Relaxed structures from a DFT study of an adlayer of MoCp on Si-terminated hexagonal MoSi2(10-11)

They can include metastable forms and reference structures, such as a clean host or a free molecule. Learned potentials proposed many of the starting structures, and made any amorphous part.

A slab (C20H20Mo34Si70), relaxed in rev-vdW-DF2 with the first 45 atoms held:
144
Lattice="13.8718 0 0 -5.2924 12.8226 0 0 0 27.5" pbc="T T F"
Si 7.802 1.327 6.018
Si 2.546 1.763 6
Si 3.97 3.891 6.018
Si -1.287 4.328 6
Si 0.137 6.456 6.018
Si 8.752 6.892 6
Si -3.696 9.02 6.018
Si 4.919 9.457 6
Si 6.343 11.585 6.018
Si 1.086 12.021 6
Si 11.927 1.24 6.596
Si 8.094 3.804 6.596
Si 4.261 6.369 6.596
Si 0.429 8.933 6.596
Si -3.404 11.498 6.596
Si 5.538 2.025 7.139
Mo 0.258 2.458 7.148
Si 1.705 4.59 7.139
Mo 10.297 5.023 7.148
Si -2.128 7.154 7.139
Mo 6.464 7.587 7.148
Si 7.911 9.719 7.139
Mo 2.631 10.152 7.148
Si 4.079 12.283 7.139
Mo -1.202 12.716 7.148
Mo 9.633 1.958 7.717
Mo 5.8 4.523 7.717
Mo 1.968 7.087 7.717
Mo -1.865 9.652 7.717
Mo 8.174 12.216 7.717
Mo 7.054 0.176 8.287
Si 1.803 0.589 8.296
Mo 3.221 2.74 8.287
Si 11.842 3.153 8.296
Mo -0.612 5.305 8.287
Si 8.009 5.718 8.296
Mo 9.427 7.869 8.287
Si 4.176 8.282 8.296
Mo 5.594 10.434 8.287
Si 0.343 10.847 8.296
Si 11.172 0.112 8.839
Si 7.34 2.676 8.839
Si 3.507 5.241 8.839
Si -0.326 7.805 8.839
Si -4.159 10.37 8.839
Si -0.542 1.356 9.347
Si 1.79 9.012 9.326
Si 4.705 0.863 9.434
Si 0.881 3.449 9.402
Si 9.468 3.891 9.367
Si 10.869 6 9.41
Si 5.635 6.45 9.362
Si 7.082 8.545 9.406
Si 3.199 11.121 9.409
Si -2.032 11.575 9.384
Si 8.836 0.755 10.132
Si 4.954 3.338 10.127
Si 1.128 5.889 10.142
Si -2.72 8.473 10.09
Si 7.343 10.997 10.068
Mo 11.044 1.996 10.519
Mo 7.163 4.526 10.456
Mo 3.328 7.11 10.523
Si 4.83 9.239 10.525
Mo -0.485 9.643 10.482
Mo -4.335 12.224 10.493
Si 2.468 1.595 10.579
Si 8.619 6.679 10.614
Si 0.979 11.815 10.601
Si -1.391 4.101 10.681
Mo -1.172 6.594 11.1
Mo 5.038 11.676 11.106
Mo 6.588 1.489 11.213
Mo 8.897 9.213 11.217
Mo 2.772 4.085 11.286
Mo 2.446 9.905 11.546
Si 12.512 0.188 11.591
Mo 0.173 2.229 11.577
Mo 10.072 4.813 11.602
Mo 6.307 7.349 11.565
Mo -1.419 12.441 11.628
Si 8.723 2.738 11.721
Si 1.063 7.853 11.832
Si 4.955 5.369 11.913
Si -2.689 10.305 11.935
Si 10.408 7.275 12.256
Si 2.789 12.343 12.305
Si 4.224 2.007 12.404
Si 0.365 4.683 12.355
Si 6.481 9.727 12.361
Si 1.76 0.476 12.733
Si 0.207 10.616 12.747
Si 6.357 3.504 12.789
Si 7.835 5.443 12.83
Si 4.119 8.119 12.784
Si -1.253 8.483 12.861
Si 8.815 11.054 12.854
Si 12.007 2.259 13.004
Si 2.543 6.112 13.08
Si 6.134 11.969 13.498
Mo 4.157 10.62 13.726
Mo 3.968 4.041 13.772
Mo 0.138 6.641 13.849
Mo 13.488 0.3 14.069
H 11.6 4.903 14.576
H 1.803 9.198 14.995
C -1.492 5.482 15.069
H 1.815 11.892 15.2
H 0.161 3.984 15.299
H 6.13 5.564 15.313
H -2.449 7.487 15.327
C 2.644 9.815 15.306
H 6.361 2.861 15.381
C 2.657 11.233 15.404
H 1.415 2.225 15.527
C 5.441 3.428 15.51
C 5.329 4.859 15.524
C -0.197 4.996 15.454
C -1.579 6.847 15.452
H -3.154 12.456 15.634
H 4.258 8.297 15.733
C 3.95 9.337 15.665
C 1.14 0.025 15.814
C 0.757 1.403 15.782
C 4.159 2.875 15.801
C 3.962 11.641 15.812
H 3.926 1.817 15.893
C 3.99 5.183 15.852
C 3.263 3.966 16.01
H 3.584 6.185 15.951
C -0.333 7.222 16.048
C 4.759 10.464 15.978
H 4.273 12.669 15.985
C 13.239 1.482 16.084
C 0.512 6.07 16.069
C 8.563 12.074 16.125
H 12.643 2.386 16.154
H 8.528 10.993 16.234
C 12.761 0.154 16.285
H 2.215 3.893 16.281
H 5.798 10.425 16.296
H -0.089 8.204 16.445
H 1.504 6.027 16.505
H 6.457 12.71 16.573

A slab (C20H20Mo34Si70), relaxed in rev-vdW-DF2 with the first 45 atoms held:
144
Lattice="13.8718 0 0 -5.2924 12.8226 0 0 0 27.5" pbc="T T F"
Si 7.802 1.327 6.018
Si 2.546 1.763 6
Si 3.97 3.891 6.018
Si -1.287 4.328 6
Si 0.137 6.456 6.018
Si 8.752 6.892 6
Si -3.696 9.02 6.018
Si 4.919 9.457 6
Si 6.343 11.585 6.018
Si 1.086 12.021 6
Si 11.927 1.24 6.596
Si 8.094 3.804 6.596
Si 4.261 6.369 6.596
Si 0.429 8.933 6.596
Si -3.404 11.498 6.596
Si 5.538 2.025 7.139
Mo 0.258 2.458 7.148
Si 1.705 4.59 7.139
Mo 10.297 5.023 7.148
Si -2.128 7.154 7.139
Mo 6.464 7.587 7.148
Si 7.911 9.719 7.139
Mo 2.631 10.152 7.148
Si 4.079 12.283 7.139
Mo -1.202 12.716 7.148
Mo 9.633 1.958 7.717
Mo 5.8 4.523 7.717
Mo 1.968 7.087 7.717
Mo -1.865 9.652 7.717
Mo 8.174 12.216 7.717
Mo 7.054 0.176 8.287
Si 1.803 0.589 8.296
Mo 3.221 2.74 8.287
Si 11.842 3.153 8.296
Mo -0.612 5.305 8.287
Si 8.009 5.718 8.296
Mo 9.427 7.869 8.287
Si 4.176 8.282 8.296
Mo 5.594 10.434 8.287
Si 0.343 10.847 8.296
Si 11.172 0.112 8.839
Si 7.34 2.676 8.839
Si 3.507 5.241 8.839
Si -0.326 7.805 8.839
Si -4.159 10.37 8.839
Si -0.543 1.356 9.347
Si 1.79 9.013 9.326
Si 4.705 0.863 9.434
Si 0.881 3.448 9.402
Si 9.468 3.892 9.367
Si 10.869 6 9.41
Si 5.635 6.45 9.362
Si 7.083 8.546 9.406
Si 3.199 11.121 9.409
Si -2.032 11.575 9.384
Si 8.836 0.755 10.132
Si 4.954 3.339 10.128
Si 1.128 5.889 10.142
Si -2.72 8.473 10.091
Si 7.343 10.998 10.069
Mo 11.043 1.997 10.517
Mo 7.163 4.526 10.457
Mo 3.328 7.11 10.523
Si 4.83 9.239 10.525
Mo -0.485 9.643 10.481
Mo -4.335 12.223 10.492
Si 2.467 1.595 10.579
Si 8.619 6.679 10.614
Si 0.979 11.815 10.601
Si -1.39 4.102 10.68
Mo -1.172 6.594 11.101
Mo 5.038 11.677 11.106
Mo 6.588 1.489 11.213
Mo 8.897 9.214 11.219
Mo 2.771 4.085 11.288
Mo 2.446 9.905 11.546
Si 12.51 0.192 11.592
Mo 0.172 2.23 11.577
Mo 10.073 4.812 11.604
Mo 6.307 7.349 11.566
Mo -1.419 12.441 11.629
Si 8.723 2.737 11.72
Si 1.063 7.853 11.832
Si 4.955 5.37 11.914
Si -2.691 10.306 11.936
Si 10.407 7.275 12.256
Si 2.789 12.344 12.306
Si 4.224 2.007 12.403
Si 0.362 4.684 12.36
Si 6.481 9.729 12.362
Si 1.756 0.475 12.733
Si 0.208 10.617 12.747
Si 6.357 3.504 12.79
Si 7.835 5.442 12.831
Si 4.12 8.119 12.784
Si -1.253 8.484 12.858
Si 8.812 11.061 12.853
Si 12.003 2.274 13.001
Si 2.542 6.114 13.081
Si 6.132 11.972 13.499
Mo 4.158 10.62 13.725
Mo 3.966 4.041 13.771
Mo 0.137 6.645 13.85
Mo 13.482 0.309 14.069
H 11.587 4.93 14.591
H 1.817 9.178 14.996
C -1.5 5.505 15.08
H 1.807 11.871 15.2
H 0.141 3.997 15.317
H 6.14 5.541 15.322
H -2.442 7.519 15.33
C 2.654 9.802 15.308
H 6.342 2.836 15.383
C 2.654 11.22 15.404
H 1.383 2.261 15.517
C 5.428 3.412 15.512
C 5.331 4.845 15.529
C -0.208 5.013 15.466
C -1.576 6.873 15.455
H -3.153 12.502 15.637
H 4.281 8.299 15.732
C 3.964 9.335 15.665
C 1.136 0.059 15.814
C 0.735 1.433 15.777
C 4.14 2.872 15.799
C 3.957 11.64 15.81
H 3.895 1.817 15.889
C 3.995 5.182 15.853
C 3.254 3.973 16.007
H 3.598 6.188 15.952
C -0.327 7.242 16.048
C 4.764 10.469 15.977
H 4.259 12.67 15.983
C 13.217 1.494 16.079
H 12.609 2.392 16.146
C 0.51 6.084 16.073
C 8.569 12.095 16.128
H 8.548 11.014 16.242
C 12.755 0.162 16.286
H 2.205 3.911 16.275
H 5.803 10.438 16.293
H -0.074 8.225 16.439
H 1.502 6.037 16.509
H 6.455 12.706 16.575

A slab (C20H20Mo34Si70), relaxed in rev-vdW-DF2 with the first 45 atoms held:
144
Lattice="13.8718 0 0 -5.2924 12.8226 0 0 0 27.5" pbc="T T F"
Si 7.802 1.327 6.018
Si 2.546 1.763 6
Si 3.97 3.891 6.018
Si -1.287 4.328 6
Si 0.137 6.456 6.018
Si 8.752 6.892 6
Si -3.696 9.02 6.018
Si 4.919 9.457 6
Si 6.343 11.585 6.018
Si 1.086 12.021 6
Si 11.927 1.24 6.596
Si 8.094 3.804 6.596
Si 4.261 6.369 6.596
Si 0.429 8.933 6.596
Si -3.404 11.498 6.596
Si 5.538 2.025 7.139
Mo 0.258 2.458 7.148
Si 1.705 4.59 7.139
Mo 10.297 5.023 7.148
Si -2.128 7.154 7.139
Mo 6.464 7.587 7.148
Si 7.911 9.719 7.139
Mo 2.631 10.152 7.148
Si 4.079 12.283 7.139
Mo -1.202 12.716 7.148
Mo 9.633 1.958 7.717
Mo 5.8 4.523 7.717
Mo 1.968 7.087 7.717
Mo -1.865 9.652 7.717
Mo 8.174 12.216 7.717
Mo 7.054 0.176 8.287
Si 1.803 0.589 8.296
Mo 3.221 2.74 8.287
Si 11.842 3.153 8.296
Mo -0.612 5.305 8.287
Si 8.009 5.718 8.296
Mo 9.427 7.869 8.287
Si 4.176 8.282 8.296
Mo 5.594 10.434 8.287
Si 0.343 10.847 8.296
Si 11.172 0.112 8.839
Si 7.34 2.676 8.839
Si 3.507 5.241 8.839
Si -0.326 7.805 8.839
Si -4.159 10.37 8.839
Si 4.668 0.873 9.415
Si 13.315 1.316 9.366
Si 0.859 3.444 9.426
Si 9.47 3.888 9.371
Si 10.897 5.997 9.429
Si 5.646 6.455 9.37
Si 7.062 8.562 9.43
Si 1.798 9.023 9.381
Si 3.225 11.123 9.404
Si -2.029 11.565 9.396
Si 8.802 0.749 10.091
Si 4.966 3.345 10.069
Si 1.129 5.922 10.102
Si -2.713 8.475 10.152
Si 7.312 11.012 10.169
Mo 11.026 1.95 10.477
Mo 7.17 4.517 10.493
Mo 3.345 7.114 10.454
Mo -0.497 9.642 10.515
Mo -4.335 12.186 10.529
Si 2.408 1.55 10.582
Si -1.394 4.147 10.588
Si 8.622 6.69 10.604
Si 4.797 9.252 10.634
Si 0.977 11.819 10.557
Mo 6.527 1.51 11.086
Mo 2.749 4.083 11.17
Mo -1.064 6.629 11.245
Mo 5.043 11.739 11.16
Mo 8.949 9.174 11.255
Mo 0.092 2.223 11.575
Mo 10.091 4.745 11.612
Mo 6.254 7.332 11.618
Mo 2.463 9.967 11.6
Mo -1.345 12.52 11.625
Si 8.844 2.589 11.834
Si 4.89 5.289 11.779
Si 12.597 0.189 11.884
Si 1.088 7.993 11.943
Si -2.726 10.533 11.992
Si 4.089 2.185 12.279
Si 0.384 4.588 12.343
Si 10.413 7.123 12.346
Si 6.504 9.767 12.425
Si 2.602 12.456 12.352
Si 2.499 6.103 12.732
Si 1.665 0.4 12.788
Si 10.262 0.86 12.827
Si 11.732 2.973 12.759
Si 7.857 5.55 12.848
Si 4.005 8.013 12.837
Si 0.206 10.662 12.786
Si 6.689 3.432 12.9
Si -1.323 8.577 12.989
Si 8.671 11.179 13.009
Mo 5.883 1.226 13.644
Mo 10.044 9.093 13.713
Mo 0.171 6.54 13.767
Mo 6.262 11.78 13.827
H 3.562 10.635 14.691
H 9.21 0.432 15.248
H 3.353 1.899 15.247
H 2.821 5.571 15.183
C 4.439 11.082 15.156
H -1.237 12.125 15.153
H 8.853 6.849 15.326
C 4.725 0.129 15.373
C 4.356 1.508 15.403
H 0.654 3.977 15.415
C 1.803 5.908 15.368
C 4.644 12.465 15.418
C 0.669 5.058 15.53
H -2.367 7.165 15.536
C 9.373 7.786 15.512
H 7.717 9.266 15.53
C 6.12 0.036 15.65
C 1.407 7.258 15.645
C -3.093 7.959 15.626
H 2.049 8.134 15.598
C 8.773 9.067 15.635
H 5.706 9.292 15.577
C 5.599 10.374 15.601
C 5.523 2.271 15.697
H 1.409 11.941 15.702
C 6.617 1.363 15.844
H 5.57 3.349 15.816
C -0.422 5.878 15.94
C -2.826 9.347 15.863
C -4.062 10.034 15.87
C 0.038 7.229 16.021
H -1.847 9.806 15.98
H -4.195 11.104 16.005
C 5.945 12.626 15.988
H 7.638 1.644 16.089
C 6.523 11.329 16.121
H -1.423 5.511 16.154
H 11.692 0.745 16.288
H -0.54 8.088 16.342
H 7.483 11.12 16.578

A slab (C20H20Mo34Si70, net moment 0.4 μB), relaxed in rev-vdW-DF2 with the first 45 atoms held:
144
Lattice="13.8718 0 0 -5.2924 12.8226 0 0 0 27.5" pbc="T T F"
Si 7.802 1.327 6.018
Si 2.546 1.763 6
Si 3.97 3.891 6.018
Si -1.287 4.328 6
Si 0.137 6.456 6.018
Si 8.752 6.892 6
Si -3.696 9.02 6.018
Si 4.919 9.457 6
Si 6.343 11.585 6.018
Si 1.086 12.021 6
Si 11.927 1.24 6.596
Si 8.094 3.804 6.596
Si 4.261 6.369 6.596
Si 0.429 8.933 6.596
Si -3.404 11.498 6.596
Si 5.538 2.025 7.139
Mo 0.258 2.458 7.148
Si 1.705 4.59 7.139
Mo 10.297 5.023 7.148
Si -2.128 7.154 7.139
Mo 6.464 7.587 7.148
Si 7.911 9.719 7.139
Mo 2.631 10.152 7.148
Si 4.079 12.283 7.139
Mo -1.202 12.716 7.148
Mo 9.633 1.958 7.717
Mo 5.8 4.523 7.717
Mo 1.968 7.087 7.717
Mo -1.865 9.652 7.717
Mo 8.174 12.216 7.717
Mo 7.054 0.176 8.287
Si 1.803 0.589 8.296
Mo 3.221 2.74 8.287
Si 11.842 3.153 8.296
Mo -0.612 5.305 8.287
Si 8.009 5.718 8.296
Mo 9.427 7.869 8.287
Si 4.176 8.282 8.296
Mo 5.594 10.434 8.287
Si 0.343 10.847 8.296
Si 11.172 0.112 8.839
Si 7.34 2.676 8.839
Si 3.507 5.241 8.839
Si -0.326 7.805 8.839
Si -4.159 10.37 8.839
Si -0.544 1.354 9.342
Si 1.789 9.01 9.329
Si 4.702 0.866 9.435
Si 0.882 3.448 9.403
Si 9.47 3.892 9.372
Si 10.87 5.999 9.413
Si 5.635 6.451 9.363
Si 7.085 8.549 9.409
Si 3.199 11.12 9.409
Si -2.032 11.575 9.384
Si 8.833 0.754 10.132
Si 4.952 3.34 10.131
Si -2.721 8.474 10.092
Si 7.34 11.003 10.079
Si 1.124 5.884 10.154
Mo 11.039 1.996 10.498
Mo 7.164 4.527 10.455
Mo 3.327 7.107 10.523
Si 4.829 9.239 10.53
Mo -0.485 9.64 10.483
Mo -4.336 12.219 10.49
Si 2.459 1.594 10.576
Si 8.617 6.679 10.62
Si 0.978 11.818 10.595
Si -1.387 4.103 10.671
Mo -1.172 6.593 11.107
Mo 5.034 11.678 11.105
Mo 6.587 1.491 11.214
Mo 8.899 9.22 11.232
Mo 2.771 4.08 11.291
Mo 2.444 9.906 11.547
Si 12.492 0.21 11.598
Mo 0.162 2.229 11.566
Mo 10.08 4.804 11.616
Mo 6.308 7.354 11.569
Mo -1.425 12.442 11.63
Si 8.724 2.735 11.725
Si 4.944 5.381 11.916
Si 1.072 7.849 11.852
Si -2.7 10.315 11.929
Si 10.41 7.274 12.255
Si 2.791 12.341 12.31
Si 4.219 2.002 12.403
Si 0.329 4.667 12.393
Si 6.483 9.739 12.369
Si 1.736 0.481 12.731
Si 0.207 10.65 12.736
Si 6.354 3.515 12.77
Si 7.839 5.447 12.835
Si 4.109 8.113 12.782
Si -1.237 8.486 12.847
Si 8.8 11.103 12.861
Si 11.96 2.367 12.962
Si 2.523 6.086 13.093
Si 6.129 11.982 13.511
Mo 4.164 10.607 13.726
Mo 3.986 4.029 13.773
Mo 0.131 6.641 13.861
Mo 13.446 0.39 14.055
H 11.135 6.58 14.988
H 1.683 9.404 14.976
H -1.371 4.274 15.079
H 6.643 3.363 15.337
C -1.71 6.466 15.33
C 2.592 9.91 15.292
H 2.005 12.074 15.286
H 0.495 2.886 15.404
C -0.982 5.245 15.38
H 5.751 5.912 15.388
C 2.769 11.316 15.443
H 2.215 0.795 15.544
C 5.609 3.67 15.473
C 5.145 5.023 15.551
C 3.835 9.272 15.62
C 1.146 0.763 15.739
C 0.246 1.872 15.697
C 4.512 2.798 15.729
H 4.012 8.2 15.656
H 4.554 1.712 15.757
C -0.861 7.508 15.822
C 3.765 4.98 15.904
C 0.318 5.528 15.904
H -1.135 8.555 15.929
C 4.115 11.553 15.854
C 3.375 3.611 16.005
C 4.774 10.285 15.96
C 12.818 1.393 16.053
H 11.918 1.995 16.139
H 1.101 4.808 16.1
H 3.126 5.841 16.077
C -4.89 12.422 16.103
H 4.542 12.526 16.08
C 0.391 6.929 16.173
H -4.489 11.419 16.218
H 2.393 3.234 16.271
H 5.807 10.114 16.252
C 7.628 12.813 16.304
H 1.244 7.46 16.591
H 6.825 12.164 16.637

A slab (C20H20Mo34Si70), relaxed in rev-vdW-DF2 with the first 45 atoms held:
144
Lattice="13.8718 0 0 -5.2924 12.8226 0 0 0 27.5" pbc="T T F"
Si 7.802 1.327 6.018
Si 2.546 1.763 6
Si 3.97 3.891 6.018
Si -1.287 4.328 6
Si 0.137 6.456 6.018
Si 8.752 6.892 6
Si -3.696 9.02 6.018
Si 4.919 9.457 6
Si 6.343 11.585 6.018
Si 1.086 12.021 6
Si 11.927 1.24 6.596
Si 8.094 3.804 6.596
Si 4.261 6.369 6.596
Si 0.429 8.933 6.596
Si -3.404 11.498 6.596
Si 5.538 2.025 7.139
Mo 0.258 2.458 7.148
Si 1.705 4.59 7.139
Mo 10.297 5.023 7.148
Si -2.128 7.154 7.139
Mo 6.464 7.587 7.148
Si 7.911 9.719 7.139
Mo 2.631 10.152 7.148
Si 4.079 12.283 7.139
Mo -1.202 12.716 7.148
Mo 9.633 1.958 7.717
Mo 5.8 4.523 7.717
Mo 1.968 7.087 7.717
Mo -1.865 9.652 7.717
Mo 8.174 12.216 7.717
Mo 7.054 0.176 8.287
Si 1.803 0.589 8.296
Mo 3.221 2.74 8.287
Si 11.842 3.153 8.296
Mo -0.612 5.305 8.287
Si 8.009 5.718 8.296
Mo 9.427 7.869 8.287
Si 4.176 8.282 8.296
Mo 5.594 10.434 8.287
Si 0.343 10.847 8.296
Si 11.172 0.112 8.839
Si 7.34 2.676 8.839
Si 3.507 5.241 8.839
Si -0.326 7.805 8.839
Si -4.159 10.37 8.839
Si 9.5 3.937 9.313
Si 4.641 0.864 9.423
Si 13.313 1.328 9.368
Si 0.885 3.43 9.43
Si 10.92 6.019 9.421
Si 5.636 6.454 9.376
Si 7.043 8.583 9.431
Si 1.797 9.009 9.356
Si 3.252 11.075 9.394
Si -2.055 11.571 9.358
Si 8.8 0.665 10.045
Si 5.006 3.32 10.147
Si 1.133 5.894 10.115
Si -2.713 8.489 10.117
Si 7.309 11.033 10.138
Mo 10.995 1.933 10.502
Mo 7.213 4.554 10.542
Mo 3.324 7.088 10.468
Mo -0.498 9.677 10.504
Si 0.996 11.797 10.506
Mo -4.354 12.224 10.471
Si -1.379 4.141 10.589
Si 8.635 6.687 10.614
Si 4.807 9.268 10.618
Si 2.422 1.545 10.658
Mo 6.522 1.392 11.12
Mo 2.766 4.063 11.22
Mo -1.08 6.657 11.228
Mo 8.877 9.187 11.164
Mo 5.067 11.777 11.245
Si 8.754 2.664 11.403
Mo 0.085 2.228 11.587
Mo 10.179 4.774 11.575
Mo 6.235 7.397 11.617
Mo 2.476 9.903 11.561
Mo -1.422 12.445 11.601
Si 4.907 5.299 11.746
Si 12.585 0.245 11.917
Si 1.135 7.922 11.922
Si -2.793 10.354 11.908
Si 4.263 2.076 12.322
Si 10.549 7.246 12.309
Si 0.389 4.594 12.361
Si 6.517 9.767 12.402
Si 2.646 12.296 12.354
Si 1.621 0.278 12.834
Si 11.742 2.987 12.791
Si 2.496 6.064 12.831
Si 3.974 8.024 12.825
Si 0.345 10.745 12.751
Si 8.649 11.189 12.833
Si 10.208 0.977 12.905
Si -1.188 8.724 12.947
Si 8.14 4.219 13.062
Mo 8.393 6.606 13.249
Si 7.853 1.856 13.472
Mo 5.787 0.431 13.681
Mo 0.035 6.583 13.733
Mo 6.236 11.802 13.786
H 8.375 9.212 14.746
H 6.062 7.791 14.865
C 7.066 7.406 15.01
C 8.281 8.153 14.963
H -1.844 11.82 15.046
H 3.545 1.673 15.347
C 7.407 6.054 15.292
C 9.371 7.272 15.255
H 10.415 7.564 15.329
C -0.966 12.399 15.323
H 6.703 5.236 15.423
C 4.379 0.987 15.48
H 13.085 0.965 15.483
H 2.435 5.773 15.543
C 8.836 5.973 15.454
C 12.419 0.117 15.626
H 0.274 4.145 15.583
C 0.26 5.231 15.637
C 1.397 6.093 15.592
H 0.618 10.821 15.602
C 0.344 11.874 15.584
C 10.998 0.17 15.744
H 9.398 5.074 15.699
C 0.946 7.447 15.71
H 1.579 8.331 15.701
C 7.52 11.569 15.747
H 10.392 1.072 15.753
C 5.717 1.346 15.819
H -1.921 5.692 15.846
C -0.895 6.051 15.804
H 8.547 11.213 15.769
C 6.494 0.144 15.889
C -0.473 7.415 15.863
C 6.345 10.775 15.903
C 5.224 11.657 15.891
H 6.074 2.352 16.022
H -1.116 8.278 16.01
H 4.18 11.352 15.958
H 6.307 9.703 16.056
H 7.545 0.078 16.157

A slab (C25H25Mo35Si70, net moment 0.6 μB), relaxed in rev-vdW-DF2 with the first 45 atoms held:
155
Lattice="13.8718 0 0 -5.2924 12.8226 0 0 0 27.5" pbc="T T F"
Si 7.802 1.327 6.018
Si 2.546 1.763 6
Si 3.97 3.891 6.018
Si -1.287 4.328 6
Si 0.137 6.456 6.018
Si 8.752 6.892 6
Si -3.696 9.02 6.018
Si 4.919 9.457 6
Si 6.343 11.585 6.018
Si 1.086 12.021 6
Si 11.927 1.24 6.596
Si 8.094 3.804 6.596
Si 4.261 6.369 6.596
Si 0.429 8.933 6.596
Si -3.404 11.498 6.596
Si 5.538 2.025 7.139
Mo 0.258 2.458 7.148
Si 1.705 4.59 7.139
Mo 10.297 5.023 7.148
Si -2.128 7.154 7.139
Mo 6.464 7.587 7.148
Si 7.911 9.719 7.139
Mo 2.631 10.152 7.148
Si 4.079 12.283 7.139
Mo -1.202 12.716 7.148
Mo 9.633 1.958 7.717
Mo 5.8 4.523 7.717
Mo 1.968 7.087 7.717
Mo -1.865 9.652 7.717
Mo 8.174 12.216 7.717
Mo 7.054 0.176 8.287
Si 1.803 0.589 8.296
Mo 3.221 2.74 8.287
Si 11.842 3.153 8.296
Mo -0.612 5.305 8.287
Si 8.009 5.718 8.296
Mo 9.427 7.869 8.287
Si 4.176 8.282 8.296
Mo 5.594 10.434 8.287
Si 0.343 10.847 8.296
Si 11.172 0.112 8.839
Si 7.34 2.676 8.839
Si 3.507 5.241 8.839
Si -0.326 7.805 8.839
Si -4.159 10.37 8.839
Si 13.317 1.333 9.341
Si 4.664 0.877 9.421
Si 0.863 3.465 9.413
Si 9.481 3.888 9.394
Si 10.904 5.989 9.437
Si 5.644 6.443 9.381
Si 7.045 8.554 9.425
Si 1.802 9.021 9.375
Si 3.226 11.128 9.41
Si -2.022 11.572 9.389
Si 8.811 0.758 10.086
Si 4.958 3.351 10.076
Si 1.118 5.911 10.124
Si -2.716 8.45 10.148
Si 7.328 10.99 10.107
Mo 3.337 7.091 10.446
Mo 11.04 1.953 10.51
Mo 7.175 4.516 10.488
Mo -0.5 9.647 10.521
Si 0.977 11.824 10.543
Mo -4.326 12.189 10.524
Si 2.403 1.557 10.567
Si -1.381 4.127 10.627
Si 8.644 6.677 10.624
Si 4.787 9.251 10.637
Mo 6.524 1.518 11.077
Mo 5.052 11.738 11.125
Mo 2.732 4.06 11.169
Mo -1.085 6.618 11.212
Mo 8.88 9.189 11.152
Mo 0.083 2.193 11.558
Mo 10.11 4.749 11.644
Mo 6.258 7.339 11.616
Mo 2.454 9.955 11.585
Mo -1.384 12.513 11.635
Si 12.534 0.113 11.727
Si 4.897 5.273 11.828
Si 8.821 2.61 11.859
Si 1.072 7.977 11.92
Si -2.738 10.425 11.902
Si 4.092 2.165 12.303
Si 6.593 9.836 12.342
Si 2.587 12.468 12.342
Si 0.343 4.597 12.411
Si 10.415 7.213 12.365
Si 2.481 6.065 12.724
Si 1.65 0.372 12.773
Si 7.872 5.556 12.829
Si 4.015 7.984 12.773
Si 0.217 10.699 12.758
Si 10.215 0.784 12.856
Si 11.82 2.825 12.882
Si 6.581 3.515 12.872
Si -1.287 8.539 13.015
Si 8.759 11.041 13.089
Mo 5.973 1.255 13.646
Mo 0.245 6.642 13.841
Mo -3.624 9.156 13.887
Mo 6.244 11.764 13.968
Mo 13.389 0.831 14.101
H 3.472 10.456 14.164
H 1.751 2.762 14.761
C 4.257 10.789 14.839
H -0.715 3.717 15.137
H 9.022 6.579 15.051
H 7.511 8.795 15.08
H 1.841 8.885 15.136
H 5.473 8.935 15.07
H -1.118 12.184 15.222
H 8.99 0.085 15.266
C 0.96 2.253 15.309
H 3.058 6.477 15.28
C 5.341 9.99 15.296
C 4.87 0.174 15.422
H 3.559 1.997 15.385
C 9.347 7.569 15.365
C 1.372 7.948 15.423
C 8.542 8.737 15.406
C 4.392 12.087 15.399
C 4.547 1.563 15.48
C -0.354 2.75 15.479
C 2.006 6.669 15.469
C 6.273 0.037 15.631
C 5.748 2.29 15.719
H 1.53 11.922 15.654
C 6.819 1.349 15.805
H 5.832 3.366 15.846
C -3.223 7.911 15.826
C 1.019 0.946 15.898
C 1.056 5.706 15.898
H -2.399 7.217 15.897
C 0.03 7.777 15.874
C 9.352 9.812 15.914
H 1.895 0.305 15.954
H 7.858 1.606 15.996
H -0.687 8.578 16.004
H 1.25 4.653 16.066
C -0.168 6.388 16.149
C 6.145 10.797 16.149
H 9.033 10.837 16.067
C 12.756 1.762 16.166
C -3.221 9.294 16.18
C 5.557 12.089 16.218
H 11.71 1.882 16.433
C -0.263 0.659 16.45
H -1.076 5.913 16.512
H -2.381 9.865 16.572
H 7.014 10.461 16.704
H 11.157 0.069 16.873
H 8.058 12.59 17.011
